Relaxed structures: amorphous Zn78In17Si5 oxide

A learned potential made each cell by melting and quenching, and DFT then relaxed it at 0 K.

A cell of the glass, with its volume free (In8O52Si2Zn36), relaxed in r2SCAN+rVV10:
98
Lattice="10.7156 0 0 0 10.7156 0 0 0 10.7156" pbc="T T T"
Zn 7.373 9.24 0.054
O 5.882 7.864 0.209
In 10.649 4.348 0.448
O 7.066 4.672 0.888
O 8.876 8.71 1.036
O 3.818 3.053 1.135
Zn 10.266 10.144 1.189
Zn 6.343 2.939 1.278
Si 3.403 4.63 1.349
O 9.838 6.081 1.327
In 5.917 6.29 1.466
Zn 2.733 8.851 1.53
O 1.827 4.773 1.745
O 1.14 1.146 1.758
O 9.417 3.317 1.751
Zn 5.689 10.618 1.782
O 3.771 10.495 1.936
Zn 2.948 1.601 2.141
O 0.902 8.821 2.136
O 4.436 5.199 2.515
O 6.347 1.614 2.576
Zn 0.005 7.199 2.603
Zn 10.407 2.023 2.728
Zn 8.107 8.295 2.828
O 9.428 0.317 2.864
In 8.647 4.905 2.907
O 7.236 6.536 3.069
O 3.677 8.095 3.189
O 6.552 9.467 3.184
Zn 7.716 0.451 3.648
Zn 1.383 4.528 3.67
Zn 10.711 9.823 3.703
O 10.506 5.652 3.859
O 9.599 8.297 4.037
In 3.405 10.12 4.023
O 3.508 1.525 4.054
Zn 5.375 1.986 4.223
O 0.607 2.876 4.235
Zn 2.499 7.095 4.205
Zn 5.572 8.082 4.197
Zn 4.729 5.109 4.596
O 8.442 3.786 4.727
O 2.787 5.266 4.821
O 1.446 10.412 4.789
Zn 1.698 1.641 5.133
O 6.882 1.02 5.292
Zn 10.011 6.903 5.32
O 5.42 3.508 5.463
O 5.494 6.659 5.475
O 1.25 7.458 5.613
O 4.536 9.338 5.575
Zn 10.121 3.671 5.662
Zn 7.293 2.963 6
Zn 0.944 9.26 6.247
Zn 7.117 6.529 6.417
Zn 2.077 5.888 6.566
O 7.588 8.659 6.58
In 6.155 10.238 6.607
O 8.929 6.193 6.683
O 2.614 1.834 6.773
O 10.578 2.09 6.883
Zn 4.381 2.723 6.859
O 0.625 4.723 6.996
Zn 3.865 8.221 7.123
O 10.168 9.129 7.511
O 5.139 1.043 7.643
O 2.311 9.455 7.622
Zn 9.146 1.4 7.75
Si 8.577 9.089 7.812
Zn 3.271 0.375 7.869
O 7.681 2.711 7.915
O 3.231 6.577 7.946
In 1.422 3.064 7.978
Zn 10.158 5.859 8.095
O 8.028 10.631 8.171
O 5.247 8.994 8.285
O 3.565 3.616 8.422
O 6.315 5.711 8.379
Zn 4.48 5.245 8.641
Zn 6.239 7.521 9.029
Zn 6.527 1.183 9.056
O 8.242 8.143 9.127
In 0.985 9.082 9.201
In 7.423 4.225 9.425
O 0.517 7.023 9.438
O 9.302 5.038 9.612
O 3.163 0.756 9.806
Zn 2.465 6.715 9.814
Zn 4.07 2.469 9.944
O 1.024 3.063 9.981
Zn 4.386 9.727 9.98
O 6.019 2.751 10.083
O 0.008 10.62 10.09
O 2.798 8.577 10.356
Zn 9.417 7.132 10.496
Zn 1.374 1.225 10.564
O 6.098 10.624 10.575
O 3.737 5.511 10.711

A cell of the glass, with its volume free (In8O52Si2Zn36), relaxed in r2SCAN+rVV10:
98
Lattice="10.675 0 0 0 10.675 0 0 0 10.675" pbc="T T T"
In 4.111 1.281 0.168
O 6.122 0.484 0.29
Zn 6.62 4.047 0.468
Zn 8.292 6.785 0.513
In 1.002 10.459 0.492
O 7.864 2.545 0.958
O 10.147 6.72 1.042
Zn 9.765 2.42 1.22
O 4.989 4.904 1.156
Zn 0.269 4.962 1.282
O 2.262 4.903 1.356
O 3.939 7.663 1.397
O 7.023 8.13 1.362
O 7.482 5.421 1.646
O 1.205 8.611 1.629
O 2.838 0.327 1.701
Zn 2.309 6.737 1.934
O 10.517 0.828 2.002
O 4.798 2.129 2.056
Zn 6.81 1.49 2.182
In 5.672 6.586 2.195
Zn 3.01 9.149 2.299
In 3.72 3.854 2.617
O 10.155 3.835 2.693
Zn 10.455 7.772 2.757
Zn 1.557 1.262 2.95
Zn 7.36 8.887 3.113
In 8.206 4.324 3.225
Zn 4.625 0.543 3.256
O 6.515 10.586 3.297
O 1.255 6.714 3.567
Zn 9.733 0.048 3.651
O 9.218 8.811 3.729
O 2.265 2.844 3.757
O 7.196 2.671 3.862
O 4.96 4.747 4.04
O 6.111 7.523 4.009
O 3.616 9.629 4.024
Zn 0.582 3.625 4.247
O 0.845 0.298 4.553
O 8.692 5.565 4.758
Zn 5.461 3.036 5.003
Zn 4.552 8.284 5.063
O 4.766 1.184 5.171
Si 1.556 6.725 5.174
O 8.607 0.298 5.322
Zn 6.577 10.623 5.304
Zn 7.318 6.736 5.356
In 2.799 0.333 5.451
O 3.165 6.896 5.476
Zn 8.148 2.22 5.565
O 10.004 2.905 5.656
O 1.1 5.18 5.671
Zn 4.501 5.507 5.85
Zn 9.521 8.951 5.792
O 0.662 7.874 5.9
Zn 10.65 1.101 6.223
Zn 9.81 4.857 6.15
O 5.751 9.185 6.323
O 6.654 2.894 6.636
Zn 2.073 3.539 6.64
O 3.954 3.813 6.61
O 8.269 7.824 6.687
O 1.813 1.627 6.817
O 6.109 6.02 6.841
O 2.807 9.711 7.098
O 10.285 10.189 7.498
Zn 7.116 4.542 7.647
Zn 1.214 8.72 7.687
Zn 6.484 7.759 7.753
Zn 4.7 9.891 7.759
O 8.993 4.908 7.903
In 4.945 2.78 8.081
O 1.088 4.008 8.237
Zn 9.1 6.901 8.175
Zn 2.353 0.513 8.368
Zn 1.497 5.809 8.52
O 0.251 7.222 8.626
O 4.391 0.876 8.668
Zn 9.907 3.467 8.818
O 7.743 10.393 8.765
Si 9.366 10.63 8.813
O 9.386 1.595 8.996
O 5.202 8.584 9.124
O 3.148 6.324 9.215
O 6.595 3.425 9.301
O 7.726 7.394 9.464
O 1.953 9.125 9.688
Zn 7.413 1.631 9.824
Zn 1.739 3.144 9.882
O 3.727 3.207 9.877
Zn 3.547 8.048 9.97
O 1.91 1.249 10.055
O 9.915 9.812 10.137
In 6.792 9.26 10.296
Zn 3.698 5.063 10.446
Zn 0.363 7.948 10.416
O 10.651 3.584 10.635

A cell of the glass, with its volume free (In8O55Si3Zn37), relaxed in r2SCAN+rVV10:
103
Lattice="10.8757 0 0 0 10.8757 0 0 0 10.8757" pbc="T T T"
Si 3.966 2.494 0.114
O 1.408 7.144 0.225
O 5.822 5.501 0.384
Zn 10.815 8.319 0.453
O 4.834 1.178 0.604
In 6.923 0.605 0.741
Zn 9.224 3.673 0.734
O 7.394 2.725 0.834
O 5.786 9.59 0.806
O 0.658 10.636 0.825
In 6.195 7.507 1.123
Zn 1.238 1.602 1.302
O 3.843 3.532 1.345
In 3.852 10.288 1.562
O 8.724 0.014 1.671
O 10.579 2.636 1.772
Zn 2.274 7.191 1.935
Zn 4.63 5.18 2.049
O 9.356 5.102 2.187
O 4.307 7.125 2.206
O 10.339 8.454 2.318
O 2.659 1.11 2.559
Zn 6.76 3.126 2.614
O 7.458 7.6 2.688
Zn 8.595 9.234 2.718
O 2.507 9.046 2.77
Zn 0.777 9.906 2.784
Zn 0.126 4.232 2.86
O 1.112 5.895 2.992
Zn 7.838 5.691 3.145
Zn 10.227 6.745 3.148
In 9.452 1.481 3.222
Zn 3.398 2.844 3.165
O 6.201 4.754 3.276
O 7.424 1.638 3.524
O 4.88 10.149 3.503
O 3.554 4.594 3.89
O 10.773 0.177 4.043
In 4.227 8.227 4.108
Zn 6.508 0.093 4.224
Zn 3.267 0.259 4.232
O 10.395 3.168 4.437
O 4.434 1.873 4.533
O 7.854 9.578 4.524
Zn 2.119 5.581 4.649
O 8.934 6.59 4.692
Zn 7.298 7.732 4.858
Zn 5.114 5.034 5
O 5.588 6.942 5.232
O 2.722 7.318 5.232
O 2.207 10.536 5.676
Si 5.241 2.042 5.919
O 0.663 5.092 5.947
O 5.949 3.52 6.036
Si 10.704 3.64 5.958
Zn 1.573 8.531 6.048
In 0.326 0.445 6.126
O 6.217 0.754 6.095
Zn 8.836 9.824 6.186
Zn 9.654 6.14 6.336
O 4.433 9.186 6.319
O 10.698 9.159 6.45
O 0.737 2.5 6.698
O 9.277 0.74 6.782
O 9.36 4.089 6.784
Zn 4.269 7.258 6.876
O 3.723 5.331 6.976
Zn 6.141 9.791 6.983
O 4.215 1.992 7.221
Zn 7.515 3.848 7.198
O 7.677 8.787 7.353
In 3.445 10.792 7.362
Zn 1.898 5.653 7.561
Zn 4.644 4.025 7.95
O 1.63 7.589 7.928
O 9.683 6.595 8.163
Zn 10.684 8.309 8.23
O 1.637 0.35 8.318
O 6.482 5.161 8.36
Zn 8.821 1.411 8.499
O 7.289 2.589 8.639
O 5.149 10.612 8.59
Zn 5.816 1.465 8.767
In 1.136 2.379 8.838
O 1.237 4.435 8.915
O 4.297 7.593 8.887
Zn 7.984 6.351 9.08
Zn 10.377 5.01 9.182
Zn 8.045 9.184 9.235
Zn 5.375 6.241 9.55
O 4.773 3.104 9.701
Zn 2.517 7.721 9.692
O 7.866 0.141 9.811
O 10.255 1.83 9.786
O 9.981 9.142 9.821
Zn 5.061 9.182 9.846
O 6.985 7.736 10.016
O 8.773 4.793 10.112
Zn 1.715 10.575 10.103
Zn 6.855 3.931 10.177
O 2.448 1.975 10.568
O 3.194 9.496 10.58
Zn 9.78 0.147 10.785

A cell of the glass, with its volume free (In8O53Si2Zn37), relaxed in r2SCAN+rVV10:
100
Lattice="10.753 0 0 0 10.753 0 0 0 10.753" pbc="T T T"
O 0.714 5.841 0.051
O 4.954 8.662 0.3
Zn 4.353 10.498 0.302
Zn 7.878 3.161 0.37
Si 4.975 2.729 0.569
O 0.507 2.934 0.561
O 10.685 9.563 0.644
O 2.504 0.167 0.768
O 8.437 4.995 0.912
Zn 9.606 7.932 0.942
O 5.449 1.229 0.971
Zn 9.349 0.132 1.094
Zn 2.104 2.027 1.132
O 7.664 7.696 1.26
Zn 10.408 5.224 1.484
Zn 3.701 5.283 1.659
O 2.651 7.882 1.744
O 4.8 3.595 1.94
Zn 1.598 9.593 1.869
Zn 10 2.494 1.964
Zn 7.181 5.883 2.119
Zn 4.562 7.999 2.107
O 7.939 2.685 2.297
O 7.872 10.572 2.288
Zn 6.631 1.237 2.616
O 5.287 6.206 2.551
O 10.394 7.049 2.565
Zn 7.139 8.877 2.649
O 10.459 0.787 2.671
O 2.343 2.167 3.074
O 10.335 4.087 3.128
O 2.437 5.053 3.118
In 1.703 6.977 3.358
O 5.403 8.989 3.535
In 4.131 2.862 3.768
O 2.052 9.851 3.792
Zn 1.291 3.699 3.904
Zn 9.028 10.702 3.943
Zn 1.124 0.864 4.034
O 7.875 5.573 4.021
In 8.539 3.545 4.124
O 5.441 1.372 4.17
O 8.261 8.758 4.37
Zn 4.875 6.122 4.454
In 9.392 7.023 4.483
In 3.859 9.545 4.847
O 8.267 1.593 4.944
O 3.377 7.325 4.856
O 4.288 4.332 5.228
O 0.629 7.271 5.183
Zn 6.596 8.593 5.291
O 10.432 10.634 5.299
O 0.938 2.449 5.41
Zn 0.816 9.213 5.416
Zn 6.505 1.108 5.769
O 6.082 6.821 5.887
Zn 9.958 1.594 6.07
O 9.075 4.033 6.138
Zn 7.455 5.42 6.086
O 5.54 9.975 6.127
O 2.44 9.372 6.469
O 6.355 3.844 6.73
O 8.906 6.733 6.721
Si 4.718 3.91 6.775
In 2.531 7.169 6.761
Zn 1.811 2.458 7.089
O 3.854 2.558 7.149
In 10.291 5.14 7.454
Zn 7.925 2.956 7.64
O 6.815 1.276 7.689
Zn 5.472 6.877 7.685
O 4.309 5.106 7.8
O 9.511 1.559 7.893
O 1.101 6.414 7.972
Zn 5.818 10.346 8.02
Zn 8.432 7.973 8.072
O 3.949 7.816 8.224
Zn 3.043 9.633 8.243
O 1.08 3.814 8.298
O 1.533 1.143 8.763
O 7.391 9.393 8.847
Zn 8.21 0.477 8.889
Zn 3.459 1.737 8.933
O 8.999 4.15 8.906
O 4.311 0.029 9.083
O 6.616 6.479 9.249
In 10.555 2.496 9.423
Zn 5.219 5.096 9.629
Zn 0.548 7.39 9.643
O 1.882 8.745 9.57
Zn 1.968 4.935 9.661
O 9.363 7.432 9.691
Zn 8.383 5.729 9.883
Zn 1.184 10.473 10.075
Zn 3.381 7.656 10.279
O 6.064 3.48 10.354
Zn 6.697 8.18 10.355
O 8.821 1.478 10.501
O 3.603 5.697 10.526
O 3.52 2.763 10.569

A cell of the glass, with its volume free (In8O55Si3Zn37), relaxed in r2SCAN+rVV10:
103
Lattice="10.7929 0 0 0 10.7929 0 0 0 10.7929" pbc="T T T"
O 0.184 4.018 0.021
O 6.762 4.42 0.182
Zn 7.966 2.842 0.502
In 7.187 8.2 0.623
O 9.971 1.196 0.738
In 4.827 5.112 0.658
Zn 4.31 9.083 0.672
O 5.964 10.156 0.713
O 4.209 2.333 0.865
O 5.121 7.271 1.03
O 2.848 4.83 1.343
O 8.844 9.316 1.295
In 1.231 0.238 1.446
Zn 7.991 5.506 1.403
O 0.608 7.04 1.483
Zn 5.466 0.995 1.668
Zn 10.697 3.029 1.678
O 7.165 1.856 1.95
O 8.96 3.968 1.979
O 2.92 9.779 1.954
Zn 2.944 2.986 2.309
In 8.782 0.451 2.392
O 7.472 7.05 2.377
Zn 10.287 8.366 2.414
O 1.265 2.033 2.622
O 5.607 4.892 2.734
Zn 1.846 5.989 2.684
O 10.744 10.274 2.955
Zn 7.041 3.548 3.143
In 5.367 7.147 3.135
O 4.229 0.824 3.246
Si 3.668 10.069 3.389
O 5.013 9.186 3.488
O 9.431 2.014 3.924
Zn 9.772 3.949 3.923
O 3.39 6.509 3.927
O 0.652 4.985 3.962
O 7.83 10.516 4.098
O 3.373 3.327 4.158
Zn 8.099 6.696 4.222
O 9.781 7.651 4.219
Zn 0.379 1.092 4.303
Zn 4.493 4.843 4.356
O 8.131 4.796 4.547
O 2.735 9.913 4.704
O 6.451 2.644 4.847
O 6.509 7.575 4.901
Zn 9.226 9.343 4.936
Zn 7.932 1.428 5.067
In 4.555 1.832 5.058
Zn 6.443 9.554 5.101
Zn 1.861 3.993 5.24
Zn 10.679 6.278 5.312
O 0.966 2.353 5.69
O 10.614 10.5 5.736
Zn 2.977 6.747 5.868
Zn 6.993 4.273 5.995
Zn 1.262 9.284 5.975
O 5.282 0.054 6.129
O 5.184 5.024 6.143
O 1.158 7.432 6.306
Zn 3.848 9.587 6.424
Zn 5.871 6.814 6.54
O 8.103 9.562 6.552
O 10.316 4.985 6.8
O 2.48 5.051 6.786
O 3.763 2.32 6.947
Zn 10.394 3.109 6.912
O 8.548 1.939 6.954
O 4.242 7.809 6.996
Zn 1.951 1.455 7.114
O 2.297 10.334 7.386
In 9.576 0.095 7.486
O 7.521 6.579 7.517
Zn 4.045 4.293 7.728
Zn 0.965 5.922 7.738
Zn 4.904 1.046 7.843
O 6.918 3.765 7.881
Zn 7.809 8.398 8.03
O 0.209 1.584 8.157
Si 7.681 2.408 8.299
O 6.609 1.264 8.713
Zn 4.563 7.546 8.966
O 8.666 9.997 9.133
In 7.09 5.478 9.175
O 4.908 5.644 9.271
Zn 2.37 10.161 9.285
O 3.229 3.424 9.444
O 6.352 8.479 9.403
O 3.931 0.721 9.501
O 8.691 2.684 9.524
O 1.139 6.278 9.595
Zn 6.698 10.43 9.71
Zn 10.724 2.269 9.914
O 3.245 8.526 9.965
Si 3.337 2.028 10.291
Zn 1.978 4.644 10.347
O 8.516 6.54 10.505
O 0.896 9.701 10.548
Zn 9.824 10.105 10.597
O 1.821 1.583 10.682
Zn 1.584 7.835 10.735
Zn 10.34 5.91 10.777

A cell of the glass, with its volume free (In8O53Si2Zn37), relaxed in r2SCAN+rVV10:
100
Lattice="10.754 0 0 0 10.754 0 0 0 10.754" pbc="T T T"
In 9.558 6.002 0.316
O 5.066 10.15 0.294
O 4.118 2.297 0.387
O 3.455 7.293 0.482
Zn 3.445 0.485 0.553
Zn 1.828 6.302 0.636
Zn 8.994 8.8 0.828
O 0.063 9.777 0.83
O 8.267 10.581 0.786
Zn 8.49 3.231 0.881
O 10.369 2.43 0.951
In 6.263 6.69 1.2
Zn 6.44 0.297 1.307
O 6.941 2.275 1.476
O 0.243 7.147 1.642
Zn 4.051 8.791 1.567
Zn 5.183 3.21 1.692
O 8.254 7.216 1.743
Zn 9.977 0.699 1.761
O 1.932 4.744 1.783
O 9.306 4.671 2.19
O 5.85 4.968 2.204
O 2.93 10.276 2.166
Zn 0.402 3.714 2.281
O 5.505 7.963 2.619
In 1.114 9.002 2.569
Zn 7.497 4.794 3.206
O 6.274 0.062 3.272
O 0.641 0.23 3.32
O 4.322 2.302 3.298
In 9.776 6.606 3.335
O 8.922 1.006 3.412
In 2.468 1.268 3.422
Zn 7.237 1.849 3.418
Zn 2.232 5.737 3.388
O 2.631 7.801 3.43
O 1.108 2.836 3.934
Zn 4.5 6.927 3.916
O 10.222 8.589 3.983
Zn 6.257 9.06 4.069
Zn 8.902 9.99 4.084
Zn 10.4 1.552 4.549
O 6.854 3.414 4.455
Zn 4.856 3.715 4.547
O 0.587 5.78 4.464
Zn 5.103 0.859 4.6
O 3.793 5.347 4.637
O 8.329 5.842 4.72
Zn 3.072 9.138 4.929
O 3.323 0.32 5.119
O 4.843 8.369 5.229
Zn 0.679 4.057 5.419
O 7.719 9.073 5.352
Zn 8.285 4.035 5.717
O 9.908 2.945 5.932
Zn 10.716 9.196 5.929
O 9.722 0.084 6.058
Zn 1.007 6.768 6.11
Zn 8.293 7.256 6.087
O 6.124 1.09 6.204
O 1.766 8.563 6.242
O 4.208 3.181 6.377
Zn 3.525 5.002 6.654
Zn 3.218 1.568 6.8
O 1.59 5.047 6.845
In 7.691 10.716 6.785
O 10.076 7.549 6.923
Zn 5.138 7.831 7.001
O 1.613 0.712 7.299
Zn 5.935 2.657 7.325
O 7.333 4.114 7.395
O 6.935 7.105 7.428
In 10.452 1.462 7.563
Zn 2.344 9.711 7.766
O 4.331 6.207 7.908
O 8.283 1.585 8.216
O 4.116 9.03 8.238
O 4.26 1.358 8.632
Zn 1.174 4.592 8.643
In 6.238 5.424 8.617
O 7.053 9.944 8.637
Zn 8.649 3.476 8.734
O 10.586 3.154 8.819
Zn 10.709 7.598 8.761
Zn 7.457 8.11 9.022
Zn 5.182 10.416 9.093
O 10.215 0.007 9.205
O 5.307 3.635 9.159
O 1.331 8.909 9.326
O 2.543 3.358 9.377
Zn 3.989 7.478 9.454
Si 4.031 2.719 9.563
Zn 8.328 0.351 9.711
O 0.57 5.985 9.823
O 9.115 7.772 9.902
O 6.051 7.041 9.985
Si 0.677 10.18 10.104
O 8.153 4.641 10.232
Zn 0.973 2.419 10.273
O 1.761 0.615 10.358
